Relaxed structures: P63/mmc Ta3AlC2(0001) on P42/mnm MoO2(100)

10 cells of Ta3AlC2(0001) on 6 of MoO2(100), with [1-100] along [001]; the film is strained by +1.4% and −4.3% in the plane and +1.2% along its normal. The learned potential PET-MAD placed the film on the substrate, for up to three pairs of terminations. DFT then relaxed up to 6 Å on each side of the interface, with the rest of the substrate held and the rest of the film rigid, and the same atoms of each slab alone.

The interface (20 Al, 40 C, 30 Mo, 60 O and 60 Ta atoms), relaxed in r2SCAN+rVV10:
210
Lattice="5.4114 0 0 0 14.7359 0 0 0 44.8" pbc="T T F"
O 1.347 0.172 7.082
O 4.053 0.172 7.082
O 1.347 5.083 7.082
O 4.053 5.083 7.082
O 1.347 9.995 7.082
O 4.053 9.995 7.082
Mo 2.702 0.019 8.422
Mo 5.407 0.019 8.422
Mo 2.702 4.931 8.422
Mo 5.407 4.931 8.422
Mo 2.702 9.843 8.422
Mo 5.407 9.843 8.422
O 1.351 3.776 9.294
O 4.057 3.776 9.294
O 1.351 8.688 9.294
O 4.057 8.688 9.294
O 1.351 13.6 9.294
O 4.057 13.6 9.294
O 0.001 1.397 9.665
O 2.706 1.397 9.665
O 0.001 6.309 9.665
O 2.706 6.309 9.665
O 0.001 11.221 9.665
O 2.706 11.221 9.665
Mo 1.352 2.443 10.838
Mo 4.058 2.443 10.838
Mo 1.352 7.355 10.838
Mo 4.058 7.355 10.838
Mo 1.352 12.267 10.838
Mo 4.058 12.267 10.838
O 2.705 3.531 11.842
O 5.411 3.531 11.842
O 2.705 8.443 11.842
O 5.411 8.443 11.842
O 2.705 13.355 11.842
O 5.411 13.355 11.842
O 1.353 1.068 12.163
O 4.059 1.068 12.163
O 1.353 5.98 12.163
O 4.059 5.98 12.163
O 1.353 10.892 12.163
O 4.059 10.892 12.163
Mo 0 0 13.254
Mo 2.706 0 13.254
Mo 0 4.912 13.254
Mo 2.706 4.912 13.254
Mo 0 9.824 13.254
Mo 2.706 9.824 13.254
O 1.367 3.802 14.226
O 4.041 3.795 14.238
O 1.327 13.63 14.244
O 4.081 13.639 14.231
O 1.376 8.722 14.285
O 4.032 8.727 14.28
O 2.706 1.322 14.623
O 2.688 6.23 14.644
O 5.401 11.159 14.621
O 0.001 1.408 14.685
O 5.403 6.318 14.711
O 2.702 11.249 14.685
Mo 3.951 2.439 15.719
Mo 1.483 2.493 15.676
Mo 3.92 7.367 15.727
Mo 1.229 12.279 15.722
Mo 4.182 12.347 15.661
Mo 1.461 7.341 15.758
O 0.001 3.553 16.557
O 2.723 3.7 16.614
O 2.702 13.384 16.579
O 5.408 13.552 16.624
O 5.41 8.434 16.653
O 2.663 8.579 16.705
O 4.029 1.062 17.141
O 1.393 1.239 17.147
O 1.394 5.955 17.232
O 4.064 6.087 17.176
O 1.306 10.938 17.155
O 4.078 11.082 17.165
Mo 5.257 9.822 18.092
Mo 2.845 9.899 18.148
Mo 2.588 14.718 18.14
Mo 0.134 0.045 18.157
Mo 2.843 4.849 18.214
Mo 5.326 4.834 18.183
O 4.096 3.309 18.682
O 1.34 13.266 18.736
O 3.999 8.365 18.889
O 1.338 3.478 18.985
O 4.031 13.49 19.034
O 1.319 8.782 19.062
Ta 4.149 0.243 20.591
Ta 1.455 1.777 20.566
Ta 4.103 3.229 20.627
Ta 4.175 6.176 20.641
Ta 1.439 10.498 20.576
Ta 4.137 12.039 20.592
Ta 1.468 4.695 20.652
Ta 1.42 7.587 20.669
Ta 4.131 9.114 20.718
Ta 1.396 13.517 20.672
C 0.529 0.289 21.907
C 3.197 1.735 21.896
C 0.495 3.201 21.879
C 3.249 4.701 21.944
C 3.194 7.613 21.919
C 0.525 9.091 21.918
C 3.215 10.602 21.938
C 0.49 12.028 21.888
C 3.207 13.51 21.873
C 0.499 6.148 21.959
Ta 2.293 0.269 23.233
Ta 4.982 1.727 23.23
Ta 2.288 3.209 23.248
Ta 2.289 9.105 23.227
Ta 2.269 12.043 23.235
Ta 4.988 13.522 23.227
Ta 5.002 4.681 23.254
Ta 2.299 6.162 23.27
Ta 4.986 7.638 23.27
Ta 5.008 10.592 23.255
C 4.076 0.257 24.563
C 1.364 1.736 24.556
C 4.072 3.201 24.57
C 1.375 4.678 24.577
C 4.082 6.155 24.574
C 1.369 7.632 24.572
C 4.071 9.106 24.573
C 1.373 10.576 24.571
C 4.067 12.055 24.556
C 1.363 13.523 24.562
Ta 0.449 0.258 25.84
Ta 3.155 1.731 25.84
Ta 0.449 3.205 25.84
Ta 3.155 4.678 25.84
Ta 0.449 6.152 25.84
Ta 3.155 7.626 25.84
Ta 0.449 9.099 25.84
Ta 3.155 10.573 25.84
Ta 0.449 12.046 25.84
Ta 3.155 13.52 25.84
Al 2.22 0.255 28.078
Al 4.925 1.728 28.078
Al 2.22 3.202 28.078
Al 4.925 4.676 28.078
Al 2.22 6.149 28.078
Al 4.925 7.623 28.078
Al 2.22 9.096 28.078
Al 4.925 10.57 28.078
Al 2.22 12.043 28.078
Al 4.925 13.517 28.078
Ta 0.452 0.257 30.316
Ta 3.157 1.73 30.316
Ta 0.452 3.204 30.316
Ta 3.157 4.677 30.316
Ta 0.452 6.151 30.316
Ta 3.157 7.625 30.316
Ta 0.452 9.098 30.316
Ta 3.157 10.572 30.316
Ta 0.452 12.045 30.316
Ta 3.157 13.519 30.316
C 4.085 0.256 31.608
C 1.379 1.73 31.608
C 4.085 3.203 31.608
C 1.379 4.677 31.608
C 4.085 6.151 31.608
C 1.379 7.624 31.608
C 4.085 9.098 31.608
C 1.379 10.571 31.608
C 4.085 12.045 31.608
C 1.379 13.519 31.608
Ta 2.301 0.257 32.925
Ta 5.007 1.73 32.925
Ta 2.301 3.204 32.925
Ta 5.007 4.677 32.925
Ta 2.301 6.151 32.925
Ta 5.007 7.625 32.925
Ta 2.301 9.098 32.925
Ta 5.007 10.572 32.925
Ta 2.301 12.045 32.925
Ta 5.007 13.519 32.925
C 0.516 0.256 34.246
C 3.222 1.73 34.246
C 0.516 3.203 34.246
C 3.222 4.677 34.246
C 0.516 6.151 34.246
C 3.222 7.624 34.246
C 0.516 9.098 34.246
C 3.222 10.571 34.246
C 0.516 12.045 34.246
C 3.222 13.519 34.246
Ta 4.151 0.258 35.517
Ta 1.446 1.731 35.517
Ta 4.151 3.205 35.517
Ta 1.446 4.678 35.517
Ta 4.151 6.152 35.517
Ta 1.446 7.625 35.517
Ta 4.151 9.099 35.517
Ta 1.446 10.573 35.517
Ta 4.151 12.046 35.517
Ta 1.446 13.52 35.517
Al 2.379 0.251 37.729
Al 5.085 1.724 37.729
Al 2.379 3.198 37.729
Al 5.085 4.671 37.729
Al 2.379 6.145 37.729
Al 5.085 7.619 37.729
Al 2.379 9.092 37.729
Al 5.085 10.566 37.729
Al 2.379 12.04 37.729
Al 5.085 13.513 37.729

The strained slab of P63/mmc Ta3AlC2(0001) alone (20 Al, 40 C and 60 Ta atoms), relaxed in r2SCAN+rVV10:
120
Lattice="5.4114 0 0 0 14.7359 0 0 0 30.24" pbc="T T F"
Ta 4.104 0.302 6.594
Ta 1.398 1.776 6.594
Ta 4.104 3.25 6.594
Ta 1.398 4.723 6.594
Ta 4.103 6.197 6.594
Ta 1.398 7.67 6.594
Ta 4.104 9.144 6.594
Ta 1.398 10.618 6.594
Ta 4.104 12.091 6.594
Ta 1.398 13.565 6.594
C 0.473 0.302 7.827
C 3.179 1.776 7.827
C 0.473 3.249 7.827
C 3.179 4.723 7.827
C 0.473 6.197 7.827
C 3.179 7.67 7.827
C 0.473 9.144 7.827
C 3.179 10.617 7.827
C 0.473 12.091 7.827
C 3.179 13.565 7.827
Ta 2.255 0.302 9.145
Ta 4.961 1.776 9.145
Ta 2.255 3.249 9.145
Ta 4.961 4.723 9.145
Ta 2.255 6.197 9.145
Ta 4.961 7.67 9.145
Ta 2.255 9.144 9.145
Ta 4.961 10.617 9.145
Ta 2.255 12.091 9.145
Ta 4.961 13.565 9.145
C 4.031 0.302 10.489
C 1.325 1.776 10.489
C 4.031 3.249 10.489
C 1.325 4.723 10.489
C 4.031 6.197 10.489
C 1.325 7.67 10.489
C 4.031 9.144 10.489
C 1.325 10.617 10.489
C 4.031 12.091 10.489
C 1.325 13.565 10.489
Ta 0.394 0.302 11.781
Ta 3.1 1.776 11.781
Ta 0.394 3.249 11.781
Ta 3.1 4.723 11.781
Ta 0.394 6.197 11.781
Ta 3.1 7.67 11.781
Ta 0.394 9.144 11.781
Ta 3.1 10.617 11.781
Ta 0.394 12.091 11.781
Ta 3.1 13.565 11.781
Al 2.164 0.299 14.019
Al 4.87 1.773 14.019
Al 2.164 3.247 14.019
Al 4.87 4.72 14.019
Al 2.164 6.194 14.019
Al 4.87 7.667 14.019
Al 2.164 9.141 14.019
Al 4.87 10.614 14.019
Al 2.164 12.088 14.019
Al 4.87 13.562 14.019
Ta 0.397 0.301 16.256
Ta 3.102 1.775 16.256
Ta 0.397 3.248 16.256
Ta 3.102 4.722 16.256
Ta 0.397 6.196 16.256
Ta 3.102 7.669 16.256
Ta 0.397 9.143 16.256
Ta 3.102 10.616 16.256
Ta 0.397 12.09 16.256
Ta 3.102 13.563 16.256
C 4.029 0.301 17.548
C 1.324 1.774 17.548
C 4.029 3.248 17.548
C 1.324 4.721 17.548
C 4.029 6.195 17.548
C 1.324 7.669 17.548
C 4.029 9.142 17.548
C 1.324 10.616 17.548
C 4.029 12.089 17.548
C 1.324 13.563 17.548
Ta 2.246 0.301 18.866
Ta 4.951 1.775 18.866
Ta 2.246 3.248 18.866
Ta 4.951 4.722 18.866
Ta 2.246 6.196 18.866
Ta 4.951 7.669 18.866
Ta 2.246 9.143 18.866
Ta 4.951 10.616 18.866
Ta 2.246 12.09 18.866
Ta 4.951 13.563 18.866
C 0.461 0.301 20.187
C 3.167 1.774 20.187
C 0.461 3.248 20.187
C 3.167 4.721 20.187
C 0.461 6.195 20.187
C 3.167 7.669 20.187
C 0.461 9.142 20.187
C 3.167 10.616 20.187
C 0.461 12.089 20.187
C 3.167 13.563 20.187
Ta 4.096 0.302 21.458
Ta 1.39 1.776 21.458
Ta 4.096 3.249 21.458
Ta 1.39 4.723 21.458
Ta 4.096 6.196 21.458
Ta 1.39 7.67 21.458
Ta 4.096 9.143 21.458
Ta 1.39 10.617 21.458
Ta 4.096 12.091 21.458
Ta 1.39 13.564 21.458
Al 2.324 0.295 23.669
Al 5.03 1.769 23.669
Al 2.324 3.242 23.669
Al 5.03 4.716 23.669
Al 2.324 6.19 23.669
Al 5.03 7.663 23.669
Al 2.324 9.137 23.669
Al 5.03 10.61 23.669
Al 2.324 12.084 23.669
Al 5.03 13.558 23.669
